Relaxed crystal structures

CdZnGeS4 (I-4), relaxed in HSE06:
{"group": "I-4", "cell": {"a": 5.502, "c": 10.498}, "sites": [["Cd", "2a", 0, 0, 0], ["Zn", "2c", 0, 0.5, 0.25], ["Ge", "2b", 0, 0, 0.5], ["S", "8g", 0.2187, 0.23, 0.6317]]}

ZnBe4S5 (I-4), relaxed in HSE06:
{"group": "I-4", "cell": {"a": 7.84, "c": 4.975}, "sites": [["Zn", "2a", 0, 0, 0], ["Be", "8g", 0.401, 0.1956, 1.0019], ["S", "8g", 0.2131, 0.1083, 0.2724], ["S", "2c", 0, 0.5, 0.25]]}

ZnBe4S5 (Imm2), relaxed in HSE06:
{"group": "Imm2", "cell": {"a": 3.501, "b": 17.592, "c": 4.977}, "sites": [["Zn", "2a", 0, 0, 0.98], ["Be", "4d", 0, 0.3955, 0.9825], ["Be", "4d", 0, 0.2033, 0.9779], ["S", "2b", 0, 0.5, 0.7779], ["S", "4d", 0, 0.1092, 0.7199], ["S", "4d", 0, 0.3, 0.7231]]}

ZnBe4S5 (Cm), relaxed in HSE06:
{"group": "Cm", "cell": {"a": 11.637, "b": 3.5, "c": 8.612, "beta": 119.23}, "sites": [["Zn", "2a", 0, 0, 0], ["Be", "2a", 0.1934, 0, 0.7939], ["Be", "2a", 0.3923, 0, 0.5866], ["Be", "2a", 0.6008, 0, 0.4103], ["Be", "2a", 0.8037, 0, 0.2027], ["S", "2a", 0.2149, 0, 0.0524], ["S", "2a", 1.0032, 0, 0.271], ["S", "2a", 0.3814, 0, 0.8209], ["S", "2a", 0.5936, 0, 0.6515], ["S", "2a", 0.7942, 0, 0.442]]}

ZnBe4SeS4 (Imm2), relaxed in HSE06:
{"group": "Imm2", "cell": {"a": 3.534, "b": 17.881, "c": 5.013}, "sites": [["Zn", "2a", 0, 0, 0.975], ["Be", "4d", 0, 0.3906, 0.0054], ["Be", "4d", 0, 0.2036, 0.9997], ["Se", "2b", 0, 0.5, 0.7951], ["S", "4d", 0, 0.1118, 0.739], ["S", "4d", 0, 0.2984, 0.7428]]}

ZnBe4S5 (C2), relaxed in HSE06:
{"group": "C2", "cell": {"a": 11.081, "b": 4.973, "c": 11.115, "beta": 89.83}, "sites": [["Zn", "4c", 0.1019, 0.5, 0.2008], ["Be", "2a", 0, 0.0005, 0], ["Be", "4c", 0.8005, 0.4998, 0.1011], ["Be", "4c", 0.8998, 0.0007, 0.3037], ["Be", "4c", 0.2018, 0.0027, 0.4052], ["Be", "2b", 0, 0.5067, 0.5], ["S", "4c", 0.0495, 0.7711, 0.3601], ["S", "4c", 0.1525, 0.7678, 0.0396], ["S", "4c", 0.2608, 0.2293, 0.2569], ["S", "4c", 0.941, 0.2322, 0.1478], ["S", "4c", 0.85, 0.2562, 0.4506]]}

ZnBe4S5 (P21), relaxed in HSE06:
{"group": "P2_1", "cell": {"a": 6.06, "b": 5.764, "c": 9.275, "beta": 109.11}, "sites": [["Zn", "2a", 0.7353, 0, 0.8002], ["Be", "2a", 0.3364, -0.001, -0.0013], ["Be", "2a", 0.5333, -0.0019, 0.3982], ["Be", "2a", 0.927, -0.0014, 0.2071], ["Be", "2a", 0.133, -0.0042, 0.5952], ["S", "2a", 0.7397, 0.4027, 0.8023], ["S", "2a", 0.3344, 0.3641, 0.9828], ["S", "2a", 0.5512, 0.3639, 0.4168], ["S", "2a", 0.9051, 0.3646, 0.2023], ["S", "2a", 0.1365, 0.3671, 0.597]]}
